Relaxed structures: In0.1875Ga0.8125N/GaN on Al0.1875Ga0.8125N(0001)

Each layer is strained to the substrate's lattice, and an alloy is one quasirandom cell.

A superlattice of the two layers (Ga42In6N48), relaxed in r2SCAN:
96
Lattice="6.334 0 0 -3.167 5.4854 0 0 0 31.6682" pbc="T T T"
N 1.572 0.815 0.553
N 4.762 0.815 0.553
N 0 3.746 0.619
N 3.167 3.76 0.652
Ga -1.568 4.586 1.32
Ga 1.568 4.586 1.32
In 0 1.825 1.432
In 3.167 1.811 1.394
N -1.489 4.638 3.288
N 1.489 4.638 3.288
N 3.167 1.728 3.498
N 0 1.829 3.56
Ga 1.592 0.891 4.134
Ga 4.742 0.891 4.134
Ga 0 3.697 4.069
In 3.167 3.703 4.11
N 0 3.67 6.036
N 1.586 0.896 6.085
N 4.748 0.896 6.085
N 3.167 3.657 6.214
Ga 0 1.835 6.706
Ga 3.167 1.812 6.76
Ga -1.567 4.566 6.766
Ga 1.567 4.566 6.766
N 0 1.841 8.661
N 3.167 1.831 8.705
N -1.575 4.561 8.693
N 1.575 4.561 8.693
Ga 1.576 0.905 9.312
Ga 4.758 0.905 9.312
Ga 3.167 3.67 9.349
Ga 0 3.66 9.355
N 1.569 0.817 11.215
N 4.765 0.817 11.215
N 0 3.744 11.291
N 3.167 3.759 11.308
Ga -1.571 4.587 11.983
Ga 1.571 4.587 11.983
In 0 1.824 12.105
In 3.167 1.812 12.054
N -1.49 4.639 13.953
N 1.49 4.639 13.953
N 3.167 1.731 14.16
N 0 1.832 14.229
Ga 0 3.699 14.735
Ga 1.593 0.892 14.797
Ga 4.741 0.892 14.797
In 3.167 3.704 14.78
N 1.585 0.897 16.745
N 4.749 0.897 16.745
N 0 3.672 16.709
N 3.167 3.659 16.89
Ga 0 1.832 17.37
Ga 3.167 1.807 17.42
Ga -1.566 4.572 17.438
Ga 1.566 4.572 17.438
N 0 1.831 19.326
N 3.167 1.817 19.358
N -1.574 4.571 19.37
N 1.574 4.571 19.37
Ga 1.579 0.916 20
Ga 4.755 0.916 20
Ga 0 3.649 20.012
Ga 3.167 3.652 19.991
N 1.581 0.915 21.939
N 4.753 0.915 21.939
N 0 3.652 21.948
N 3.167 3.655 21.934
Ga 0 1.826 22.592
Ga 3.167 1.827 22.583
Ga -1.585 4.571 22.583
Ga 1.586 4.571 22.583
N 0 1.826 24.529
N 3.167 1.827 24.522
N -1.584 4.572 24.523
N 1.584 4.572 24.523
Ga 1.585 0.914 25.175
Ga 4.749 0.914 25.175
Ga 0 3.657 25.166
Ga 3.167 3.656 25.167
N 1.585 0.915 27.116
N 4.749 0.915 27.115
N 0 3.657 27.102
N 3.167 3.655 27.103
Ga -1.584 4.566 27.749
Ga 1.585 4.566 27.749
Ga 0 1.833 27.756
Ga 3.167 1.835 27.767
N 0 1.838 29.696
N 3.167 1.84 29.711
N -1.585 4.561 29.683
N 1.585 4.561 29.683
Ga 1.58 0.902 30.32
Ga 4.755 0.902 30.32
Ga 0 3.667 30.347
Ga 3.167 3.673 30.366

A superlattice of the two layers (Ga44In4N48), relaxed in r2SCAN:
96
Lattice="6.334 0 0 -3.167 5.4854 0 0 0 31.6682" pbc="T T T"
N 3.167 1.723 0.658
N 0 1.829 0.724
N -1.492 4.628 0.656
N 1.492 4.628 0.656
Ga 1.592 0.912 1.379
Ga 4.742 0.912 1.379
Ga 0 3.668 1.372
In 3.167 3.658 1.415
N 0 3.66 3.341
N 1.588 0.914 3.354
N 4.746 0.914 3.354
N 3.167 3.656 3.521
Ga 0 1.833 4.013
Ga 3.167 1.814 4.069
Ga -1.566 4.577 4.052
Ga 1.566 4.577 4.052
N 0 1.838 5.978
N 3.167 1.829 6.022
N -1.575 4.567 5.994
N 1.575 4.567 5.994
Ga 1.576 0.905 6.637
Ga 4.758 0.905 6.637
Ga 0 3.663 6.666
Ga 3.167 3.673 6.659
N 1.569 0.818 8.548
N 4.765 0.818 8.548
N 0 3.744 8.615
N 3.167 3.759 8.631
Ga -1.572 4.585 9.317
Ga 1.572 4.585 9.317
In 0 1.826 9.443
In 3.167 1.814 9.394
N -1.492 4.634 11.3
N 1.492 4.634 11.3
N 3.167 1.728 11.508
N 0 1.829 11.578
Ga 0 3.697 12.091
In 3.167 3.699 12.141
Ga 1.592 0.887 12.15
Ga 4.742 0.887 12.15
N 1.585 0.893 14.111
N 4.749 0.893 14.111
N 0 3.669 14.076
N 3.167 3.656 14.257
Ga 0 1.828 14.742
Ga 3.167 1.803 14.791
Ga -1.566 4.569 14.814
Ga 1.566 4.569 14.814
N 0 1.828 16.708
N 3.167 1.815 16.74
N -1.574 4.569 16.754
N 1.575 4.569 16.754
Ga 1.579 0.914 17.39
Ga 4.755 0.914 17.39
Ga 0 3.646 17.4
Ga 3.167 3.649 17.381
N 1.581 0.914 19.338
N 4.753 0.914 19.338
N 0 3.652 19.345
N 3.167 3.654 19.333
Ga 0 1.826 19.998
Ga 3.167 1.827 19.988
Ga -1.585 4.569 19.988
Ga 1.585 4.569 19.988
N 0 1.828 21.944
N 3.167 1.829 21.937
N -1.584 4.571 21.937
N 1.584 4.571 21.937
Ga 1.585 0.914 22.592
Ga 4.749 0.914 22.592
Ga 0 3.659 22.591
Ga 3.167 3.657 22.591
N 1.585 0.915 24.541
N 4.749 0.915 24.541
N 0 3.66 24.54
N 3.167 3.658 24.54
Ga 0 1.83 25.188
Ga 3.167 1.831 25.196
Ga -1.584 4.572 25.196
Ga 1.584 4.572 25.196
N 0 1.831 27.133
N 3.167 1.833 27.146
N -1.585 4.573 27.146
N 1.585 4.573 27.146
Ga 1.579 0.919 27.792
Ga 4.755 0.919 27.792
Ga 0 3.655 27.793
Ga 3.167 3.659 27.81
N 1.575 0.922 29.738
N 4.759 0.922 29.738
N 0 3.65 29.739
N 3.167 3.659 29.769
Ga 0 1.83 30.421
Ga 3.167 1.813 30.392
Ga -1.569 4.583 30.391
Ga 1.569 4.583 30.391
